Relaxed structures: Pm-3m CsPbBr3(100) on Fd-3m Si(100)

4 cells of CsPbBr3(100) on 9 of Si(100), with [001] along [011]; the film is strained by −2.0% and −2.0% in the plane and +0.9% along its normal. The learned potential PET-MAD placed the film on the substrate, for up to three pairs of terminations. DFT then relaxed up to 6 Å on each side of the interface, with the rest of the substrate held and the rest of the film rigid, and the same atoms of each slab alone.

The interface (48 Br, 16 Cs, 18 H, 16 Pb and 153 Si atoms), relaxed in r2SCAN+rVV10:
251
Lattice="11.5209 0 0 0 11.5209 0 0 0 60.48" pbc="T T F"
H 1.923 1.66 6.91
H 5.763 1.66 6.91
H 9.603 1.66 6.91
H 1.923 5.5 6.91
H 5.763 5.5 6.91
H 9.603 5.5 6.91
H 1.923 9.34 6.91
H 5.763 9.34 6.91
H 9.603 9.34 6.91
H 1.915 3.691 8.06
H 5.755 3.691 8.06
H 9.595 3.691 8.06
H 1.915 7.531 8.06
H 5.755 7.531 8.06
H 9.595 7.531 8.06
H 1.915 11.371 8.06
H 5.755 11.371 8.06
H 9.595 11.371 8.06
Si 1.92 2.223 8.283
Si 5.76 2.223 8.283
Si 9.6 2.223 8.283
Si 1.92 6.063 8.283
Si 5.76 6.063 8.283
Si 9.6 6.063 8.283
Si 1.92 9.904 8.283
Si 5.76 9.904 8.283
Si 9.6 9.904 8.283
Si 3.839 1.896 9.575
Si 7.679 1.896 9.575
Si 11.52 1.896 9.575
Si 3.839 5.736 9.575
Si 7.679 5.736 9.575
Si 11.52 5.736 9.575
Si 3.839 9.576 9.575
Si 7.679 9.576 9.575
Si 11.52 9.576 9.575
Si 0 3.818 10.931
Si 3.841 3.818 10.931
Si 7.681 3.818 10.931
Si 0 7.658 10.931
Si 3.841 7.658 10.931
Si 7.681 7.658 10.931
Si 0 11.498 10.931
Si 3.841 11.498 10.931
Si 7.681 11.498 10.931
Si 1.92 0.002 12.287
Si 5.76 0.002 12.287
Si 9.6 0.002 12.287
Si 1.92 3.842 12.287
Si 5.76 3.842 12.287
Si 9.6 3.842 12.287
Si 1.92 7.683 12.287
Si 5.76 7.683 12.287
Si 9.6 7.683 12.287
Si 1.92 1.92 13.642
Si 5.76 1.92 13.642
Si 9.601 1.92 13.642
Si 1.92 5.76 13.642
Si 5.76 5.76 13.642
Si 9.601 5.76 13.642
Si 1.92 9.601 13.642
Si 5.76 9.601 13.642
Si 9.601 9.601 13.642
Si 0 1.92 14.999
Si 3.84 1.92 14.999
Si 7.681 1.92 14.999
Si 0 5.76 14.999
Si 3.84 5.76 14.999
Si 7.681 5.76 14.999
Si 0 9.601 14.999
Si 3.84 9.601 14.999
Si 7.681 9.601 14.999
Si 0 0 16.357
Si 3.84 0 16.357
Si 7.681 0 16.357
Si 0 3.84 16.357
Si 3.84 3.84 16.357
Si 7.681 3.84 16.357
Si 0 7.681 16.357
Si 3.84 7.681 16.357
Si 7.681 7.681 16.357
Si 1.92 0 17.715
Si 5.76 0 17.715
Si 9.601 0 17.715
Si 1.92 3.84 17.715
Si 5.76 3.84 17.715
Si 9.601 3.84 17.715
Si 1.92 7.681 17.715
Si 5.76 7.681 17.715
Si 9.601 7.681 17.715
Si 1.92 1.92 19.073
Si 5.76 1.92 19.073
Si 9.601 1.92 19.073
Si 1.92 5.76 19.073
Si 5.76 5.76 19.073
Si 9.601 5.76 19.073
Si 1.92 9.601 19.073
Si 5.76 9.601 19.073
Si 9.601 9.601 19.073
Si 0 1.92 20.43
Si 3.84 1.92 20.43
Si 7.681 1.92 20.43
Si 0 5.76 20.43
Si 3.84 5.76 20.43
Si 7.681 5.76 20.43
Si 0 9.601 20.43
Si 3.84 9.601 20.43
Si 7.681 9.601 20.43
Si 0 0 21.788
Si 3.84 0 21.788
Si 7.681 0 21.788
Si 0 3.84 21.788
Si 3.84 3.84 21.788
Si 7.681 3.84 21.788
Si 0 7.681 21.788
Si 3.84 7.681 21.788
Si 7.681 7.681 21.788
Si 1.92 0 23.146
Si 5.76 0 23.146
Si 9.601 0 23.146
Si 1.92 3.84 23.146
Si 5.76 3.84 23.146
Si 9.601 3.84 23.146
Si 1.92 7.681 23.146
Si 5.76 7.681 23.146
Si 9.601 7.681 23.146
Si 1.92 1.92 24.504
Si 5.76 1.92 24.504
Si 9.601 1.92 24.504
Si 1.92 5.76 24.504
Si 5.76 5.76 24.504
Si 9.601 5.76 24.504
Si 1.92 9.601 24.504
Si 5.76 9.601 24.504
Si 9.601 9.601 24.504
Si 3.845 1.905 25.817
Si 3.853 5.711 25.847
Si 0.005 1.921 25.872
Si 7.669 1.897 25.913
Si -0.001 5.759 25.883
Si 7.665 5.813 25.86
Si 7.669 9.566 25.862
Si 11.518 9.593 25.875
Si 3.849 9.667 25.872
Si 3.858 7.67 27.111
Si 0.004 -0.001 27.232
Si 3.905 3.769 27.219
Si 7.676 3.906 27.185
Si 3.889 0.089 27.263
Si 11.502 3.838 27.253
Si 7.632 7.695 27.301
Si 11.49 7.673 27.26
Si 7.649 11.43 27.255
Si 1.971 7.745 28.516
Si 1.944 0.004 28.574
Si 1.947 3.766 28.561
Si 5.821 3.776 28.625
Si 9.548 3.878 28.585
Si 9.572 7.661 28.644
Si 5.647 7.758 28.629
Si 9.594 11.496 28.579
Si 5.771 11.512 28.713
Si 2.615 5.757 29.532
Si 5.049 5.743 29.698
Si 9.005 1.913 29.795
Si 2.528 9.623 29.843
Si 1.588 1.894 29.937
Si 6.606 1.904 29.874
Si 4.936 9.623 29.918
Si 9.985 9.598 29.918
Si 9.302 5.749 30.006
Br 11.403 5.715 31.204
Br 3.205 1.742 31.589
Br 8.409 9.83 31.611
Pb 10.923 2.438 31.78
Pb 0.594 9.015 31.777
Br 5.539 5.738 31.971
Pb 6.059 2.611 32.698
Pb 5.606 8.892 32.672
Br 0.058 11.497 33.105
Br 3.036 8.622 33.707
Br 8.602 2.927 33.762
Br 5.82 11.518 33.822
Br 5.203 3.275 35.531
Br 0.301 3.04 35.553
Br 6.386 8.244 35.571
Br 11.345 8.481 35.559
Cs 2.709 0.179 35.853
Cs 8.928 11.331 35.864
Cs 8.889 5.721 36.048
Cs 2.768 5.849 36.041
Br 0.062 0.003 38.506
Br 5.823 0.003 38.506
Pb 0.062 2.884 38.506
Br 2.942 2.884 38.506
Pb 5.823 2.884 38.506
Br 8.703 2.884 38.506
Br 0.062 5.764 38.506
Br 5.823 5.764 38.506
Pb 0.062 8.644 38.506
Br 2.942 8.644 38.506
Pb 5.823 8.644 38.506
Br 8.703 8.644 38.506
Cs 2.942 0.003 41.472
Cs 8.703 0.003 41.472
Br 0.062 2.884 41.472
Br 5.823 2.884 41.472
Cs 2.942 5.764 41.472
Cs 8.703 5.764 41.472
Br 0.062 8.644 41.472
Br 5.823 8.644 41.472
Br 0.062 0.003 44.439
Br 5.823 0.003 44.439
Pb 0.062 2.884 44.439
Br 2.942 2.884 44.439
Pb 5.823 2.884 44.439
Br 8.703 2.884 44.439
Br 0.062 5.764 44.439
Br 5.823 5.764 44.439
Pb 0.062 8.644 44.439
Br 2.942 8.644 44.439
Pb 5.823 8.644 44.439
Br 8.703 8.644 44.439
Cs 2.942 0.003 47.405
Cs 8.703 0.003 47.405
Br 0.062 2.884 47.405
Br 5.823 2.884 47.405
Cs 2.942 5.764 47.405
Cs 8.703 5.764 47.405
Br 0.062 8.644 47.405
Br 5.823 8.644 47.405
Br 0.045 0.002 50.251
Br 5.805 0.002 50.251
Br 2.937 2.873 50.255
Br 8.698 2.873 50.255
Br 0.045 5.763 50.251
Br 5.805 5.763 50.251
Br 2.937 8.634 50.255
Br 8.698 8.634 50.255
Pb 0.057 2.884 50.492
Pb 5.817 2.884 50.492
Pb 0.057 8.644 50.492
Pb 5.817 8.644 50.492
Cs 2.938 0 52.771
Cs 8.698 0 52.771
Cs 2.938 5.761 52.771
Cs 8.698 5.761 52.771
Br 0.04 2.873 53.41
Br 5.8 2.873 53.41
Br 0.04 8.633 53.41
Br 5.8 8.633 53.41

The strained slab of Pm-3m CsPbBr3(100) alone (48 Br, 16 Cs and 16 Pb atoms), relaxed in r2SCAN+rVV10:
80
Lattice="11.5209 0 0 0 11.5209 0 0 0 34.56" pbc="T T F"
Br 8.686 9.39 6.796
Br 6.458 5.803 6.932
Br 10.94 5.8 6.943
Pb 0.034 2.946 7.014
Pb 5.809 2.952 7.014
Br 2.926 3.55 6.97
Pb 0.013 8.694 7.026
Pb 5.835 8.696 7.033
Br 0.396 0.045 7.671
Br 5.471 0.05 7.687
Br 8.688 2.528 7.655
Br 2.921 8.403 7.656
Br 0.306 3.199 9.846
Br 5.565 3.199 9.85
Br 6.195 8.387 9.843
Br 11.199 8.392 9.843
Cs 8.697 5.571 9.917
Cs 2.942 5.78 10.043
Cs 8.691 11.311 9.95
Cs 2.926 0.098 10.168
Br 0.054 0.003 12.86
Br 5.814 0.003 12.86
Pb 0.054 2.883 12.86
Br 2.934 2.883 12.86
Pb 5.814 2.883 12.86
Br 8.694 2.883 12.86
Br 0.054 5.763 12.86
Br 5.814 5.763 12.86
Pb 0.054 8.643 12.86
Br 2.934 8.643 12.86
Pb 5.814 8.643 12.86
Br 8.694 8.643 12.86
Cs 2.934 0.003 15.826
Cs 8.694 0.003 15.826
Br 0.054 2.883 15.826
Br 5.814 2.883 15.826
Cs 2.934 5.763 15.826
Cs 8.694 5.763 15.826
Br 0.054 8.643 15.826
Br 5.814 8.643 15.826
Br 0.054 0.003 18.793
Br 5.814 0.003 18.793
Pb 0.054 2.883 18.793
Br 2.934 2.883 18.793
Pb 5.814 2.883 18.793
Br 8.694 2.883 18.793
Br 0.054 5.763 18.793
Br 5.814 5.763 18.793
Pb 0.054 8.643 18.793
Br 2.934 8.643 18.793
Pb 5.814 8.643 18.793
Br 8.694 8.643 18.793
Cs 2.934 0.003 21.759
Cs 8.694 0.003 21.759
Br 0.054 2.883 21.759
Br 5.814 2.883 21.759
Cs 2.934 5.763 21.759
Cs 8.694 5.763 21.759
Br 0.054 8.643 21.759
Br 5.814 8.643 21.759
Br 0.036 0.002 24.605
Br 5.797 0.002 24.605
Br 2.929 2.873 24.609
Br 8.689 2.873 24.609
Br 0.036 5.762 24.605
Br 5.797 5.762 24.605
Br 2.929 8.633 24.609
Br 8.689 8.633 24.609
Pb 0.048 2.883 24.846
Pb 5.808 2.883 24.846
Pb 0.048 8.644 24.846
Pb 5.808 8.644 24.846
Cs 2.929 0 27.125
Cs 8.69 0 27.125
Cs 2.929 5.76 27.125
Cs 8.69 5.76 27.125
Br 0.031 2.872 27.764
Br 5.792 2.872 27.764
Br 0.031 8.633 27.764
Br 5.792 8.633 27.764

The interface (48 Br, 16 Cs, 18 H, 16 Pb and 153 Si atoms), relaxed in r2SCAN+rVV10:
251
Lattice="11.5209 0 0 0 11.5209 0 0 0 60.48" pbc="T T F"
H 1.923 1.66 7.34
H 5.763 1.66 7.34
H 9.603 1.66 7.34
H 1.923 5.5 7.34
H 5.763 5.5 7.34
H 9.603 5.5 7.34
H 1.923 9.34 7.34
H 5.763 9.34 7.34
H 9.603 9.34 7.34
H 1.915 3.691 8.49
H 5.755 3.691 8.49
H 9.595 3.691 8.49
H 1.915 7.531 8.49
H 5.755 7.531 8.49
H 9.595 7.531 8.49
H 1.915 11.371 8.49
H 5.755 11.371 8.49
H 9.595 11.371 8.49
Si 1.92 2.223 8.714
Si 5.76 2.223 8.714
Si 9.6 2.223 8.714
Si 1.92 6.063 8.714
Si 5.76 6.063 8.714
Si 9.6 6.063 8.714
Si 1.92 9.904 8.714
Si 5.76 9.904 8.714
Si 9.6 9.904 8.714
Si 3.839 1.896 10.005
Si 7.679 1.896 10.005
Si 11.52 1.896 10.005
Si 3.839 5.736 10.005
Si 7.679 5.736 10.005
Si 11.52 5.736 10.005
Si 3.839 9.576 10.005
Si 7.679 9.576 10.005
Si 11.52 9.576 10.005
Si 0 3.818 11.361
Si 3.841 3.818 11.361
Si 7.681 3.818 11.361
Si 0 7.658 11.361
Si 3.841 7.658 11.361
Si 7.681 7.658 11.361
Si 0 11.498 11.361
Si 3.841 11.498 11.361
Si 7.681 11.498 11.361
Si 1.92 0.002 12.717
Si 5.76 0.002 12.717
Si 9.6 0.002 12.717
Si 1.92 3.842 12.717
Si 5.76 3.842 12.717
Si 9.6 3.842 12.717
Si 1.92 7.683 12.717
Si 5.76 7.683 12.717
Si 9.6 7.683 12.717
Si 1.92 1.92 14.072
Si 5.76 1.92 14.072
Si 9.601 1.92 14.072
Si 1.92 5.76 14.072
Si 5.76 5.76 14.072
Si 9.601 5.76 14.072
Si 1.92 9.601 14.072
Si 5.76 9.601 14.072
Si 9.601 9.601 14.072
Si 0 1.92 15.43
Si 3.84 1.92 15.43
Si 7.681 1.92 15.43
Si 0 5.76 15.43
Si 3.84 5.76 15.43
Si 7.681 5.76 15.43
Si 0 9.601 15.43
Si 3.84 9.601 15.43
Si 7.681 9.601 15.43
Si 0 0 16.787
Si 3.84 0 16.787
Si 7.681 0 16.787
Si 0 3.84 16.787
Si 3.84 3.84 16.787
Si 7.681 3.84 16.787
Si 0 7.681 16.787
Si 3.84 7.681 16.787
Si 7.681 7.681 16.787
Si 1.92 0 18.145
Si 5.76 0 18.145
Si 9.601 0 18.145
Si 1.92 3.84 18.145
Si 5.76 3.84 18.145
Si 9.601 3.84 18.145
Si 1.92 7.681 18.145
Si 5.76 7.681 18.145
Si 9.601 7.681 18.145
Si 1.92 1.92 19.503
Si 5.76 1.92 19.503
Si 9.601 1.92 19.503
Si 1.92 5.76 19.503
Si 5.76 5.76 19.503
Si 9.601 5.76 19.503
Si 1.92 9.601 19.503
Si 5.76 9.601 19.503
Si 9.601 9.601 19.503
Si 0 1.92 20.861
Si 3.84 1.92 20.861
Si 7.681 1.92 20.861
Si 0 5.76 20.861
Si 3.84 5.76 20.861
Si 7.681 5.76 20.861
Si 0 9.601 20.861
Si 3.84 9.601 20.861
Si 7.681 9.601 20.861
Si 0 0 22.218
Si 3.84 0 22.218
Si 7.681 0 22.218
Si 0 3.84 22.218
Si 3.84 3.84 22.218
Si 7.681 3.84 22.218
Si 0 7.681 22.218
Si 3.84 7.681 22.218
Si 7.681 7.681 22.218
Si 1.92 0 23.576
Si 5.76 0 23.576
Si 9.601 0 23.576
Si 1.92 3.84 23.576
Si 5.76 3.84 23.576
Si 9.601 3.84 23.576
Si 1.92 7.681 23.576
Si 5.76 7.681 23.576
Si 9.601 7.681 23.576
Si 1.92 1.92 24.934
Si 5.76 1.92 24.934
Si 9.601 1.92 24.934
Si 1.92 5.76 24.934
Si 5.76 5.76 24.934
Si 9.601 5.76 24.934
Si 1.92 9.601 24.934
Si 5.76 9.601 24.934
Si 9.601 9.601 24.934
Si 7.679 1.897 26.227
Si 7.675 5.758 26.219
Si 7.68 9.621 26.229
Si 11.514 1.896 26.317
Si 3.857 5.757 26.325
Si 11.511 5.758 26.31
Si 11.513 9.628 26.316
Si 3.85 1.901 26.354
Si 3.851 9.617 26.352
Si 7.675 3.832 27.517
Si 7.676 7.683 27.516
Si 7.683 0 27.584
Si 11.472 0.002 27.739
Si 3.897 3.848 27.733
Si 11.503 3.828 27.66
Si 3.9 7.668 27.729
Si 11.505 7.692 27.652
Si 3.834 11.518 27.809
Si 9.49 0.004 29.041
Si 9.544 3.72 28.968
Si 1.876 3.825 29.048
Si 5.896 3.915 29.037
Si 5.896 7.602 29.035
Si 1.877 7.699 29.038
Si 9.551 7.799 28.963
Si 5.856 11.516 29.109
Si 1.83 0 29.181
Si 8.658 5.764 29.604
Si 6.704 1.972 30.096
Si 2.67 5.768 30.056
Si 6.707 9.54 30.102
Si 2.627 1.964 30.317
Si 2.626 9.553 30.311
Si 9.072 1.924 30.431
Si 6.456 5.76 30.423
Si 9.075 9.597 30.409
Br 0.895 2.433 32.414
Br 0.874 9.02 32.404
Br 6.006 2.246 32.463
Br 6.031 9.236 32.457
Cs 9.846 5.526 32.911
Cs 4.093 5.529 33.271
Cs 9.645 11.446 33.339
Cs 3.483 11.464 33.267
Pb 0.994 8.562 35.339
Pb 0.998 2.739 35.38
Pb 6.742 2.728 35.429
Br 1.021 5.644 35.449
Pb 6.738 8.559 35.404
Br 6.947 5.641 35.499
Br 9.629 8.429 35.59
Br 9.631 2.843 35.662
Br 3.874 2.786 35.828
Br 3.872 8.453 35.757
Br 0.915 11.404 35.922
Br 6.74 11.402 35.89
Br 0.969 2.764 38.382
Br 6.729 2.764 38.382
Cs 3.849 5.644 38.382
Cs 9.61 5.644 38.382
Br 0.969 8.524 38.382
Br 6.729 8.524 38.382
Cs 3.849 11.405 38.382
Cs 9.61 11.405 38.382
Pb 0.969 2.764 41.348
Br 3.849 2.764 41.348
Pb 6.729 2.764 41.348
Br 9.61 2.764 41.348
Br 0.969 5.644 41.348
Br 6.729 5.644 41.348
Pb 0.969 8.524 41.348
Br 3.849 8.524 41.348
Pb 6.729 8.524 41.348
Br 9.61 8.524 41.348
Br 0.969 11.405 41.348
Br 6.729 11.405 41.348
Br 0.969 2.764 44.314
Br 6.729 2.764 44.314
Cs 3.849 5.644 44.314
Cs 9.61 5.644 44.314
Br 0.969 8.524 44.314
Br 6.729 8.524 44.314
Cs 3.849 11.405 44.314
Cs 9.61 11.405 44.314
Pb 0.969 2.764 47.281
Br 3.849 2.764 47.281
Pb 6.729 2.764 47.281
Br 9.61 2.764 47.281
Br 0.969 5.644 47.281
Br 6.729 5.644 47.281
Pb 0.969 8.524 47.281
Br 3.849 8.524 47.281
Pb 6.729 8.524 47.281
Br 9.61 8.524 47.281
Br 0.969 11.405 47.281
Br 6.729 11.405 47.281
Cs 3.85 5.641 50.212
Cs 9.611 5.641 50.212
Cs 3.85 11.401 50.212
Cs 9.611 11.401 50.212
Br 0.96 2.761 50.286
Br 6.72 2.761 50.286
Br 0.96 8.521 50.286
Br 6.72 8.521 50.286
Br 3.855 2.756 52.728
Br 9.615 2.756 52.728
Br 0.966 5.639 52.727
Br 6.726 5.639 52.727
Br 3.855 8.517 52.728
Br 9.615 8.517 52.728
Br 0.966 11.4 52.727
Br 6.726 11.4 52.727
Pb 0.972 2.76 53.155
Pb 6.733 2.76 53.155
Pb 0.972 8.52 53.155
Pb 6.733 8.52 53.155

The strained slab of Pm-3m CsPbBr3(100) alone (48 Br, 16 Cs and 16 Pb atoms), relaxed in r2SCAN+rVV10:
80
Lattice="11.5209 0 0 0 11.5209 0 0 0 34.56" pbc="T T F"
Br 1.061 2.64 6.886
Br 6.594 2.857 6.883
Br 6.805 8.43 6.886
Br 0.826 8.623 6.885
Cs 3.916 0.034 7.164
Cs 3.99 5.616 7.167
Cs 9.635 5.824 7.177
Cs 9.766 11.413 7.173
Pb 0.977 2.784 9.854
Pb 6.735 2.796 9.857
Br 9.618 3.514 9.862
Br 1.686 5.67 9.855
Pb 0.975 8.556 9.857
Pb 6.733 8.554 9.856
Br 3.855 9.281 9.873
Br 7.453 11.435 9.859
Br 3.856 2.115 10.017
Br 6.056 5.675 10.022
Br 9.614 7.889 10.033
Br 0.294 11.431 10.039
Br 0.933 2.755 12.913
Br 6.693 2.755 12.913
Cs 3.813 5.635 12.913
Cs 9.574 5.635 12.913
Br 0.933 8.515 12.913
Br 6.693 8.515 12.913
Cs 3.813 11.396 12.913
Cs 9.574 11.396 12.913
Pb 0.933 2.755 15.88
Br 3.813 2.755 15.88
Pb 6.693 2.755 15.88
Br 9.574 2.755 15.88
Br 0.933 5.635 15.88
Br 6.693 5.635 15.88
Pb 0.933 8.515 15.88
Br 3.813 8.515 15.88
Pb 6.693 8.515 15.88
Br 9.574 8.515 15.88
Br 0.933 11.396 15.88
Br 6.693 11.396 15.88
Br 0.933 2.755 18.846
Br 6.693 2.755 18.846
Cs 3.813 5.635 18.846
Cs 9.574 5.635 18.846
Br 0.933 8.515 18.846
Br 6.693 8.515 18.846
Cs 3.813 11.396 18.846
Cs 9.574 11.396 18.846
Pb 0.933 2.755 21.813
Br 3.813 2.755 21.813
Pb 6.693 2.755 21.813
Br 9.574 2.755 21.813
Br 0.933 5.635 21.813
Br 6.693 5.635 21.813
Pb 0.933 8.515 21.813
Br 3.813 8.515 21.813
Pb 6.693 8.515 21.813
Br 9.574 8.515 21.813
Br 0.933 11.396 21.813
Br 6.693 11.396 21.813
Cs 3.814 5.632 24.744
Cs 9.575 5.632 24.744
Cs 3.814 11.392 24.744
Cs 9.575 11.392 24.744
Br 0.924 2.752 24.818
Br 6.684 2.752 24.818
Br 0.924 8.512 24.818
Br 6.684 8.512 24.818
Br 3.819 2.747 27.26
Br 9.579 2.747 27.26
Br 0.93 5.63 27.259
Br 6.69 5.63 27.259
Br 3.819 8.508 27.26
Br 9.579 8.508 27.26
Br 0.93 11.391 27.259
Br 6.69 11.391 27.259
Pb 0.936 2.75 27.687
Pb 6.697 2.75 27.687
Pb 0.936 8.511 27.687
Pb 6.697 8.511 27.687
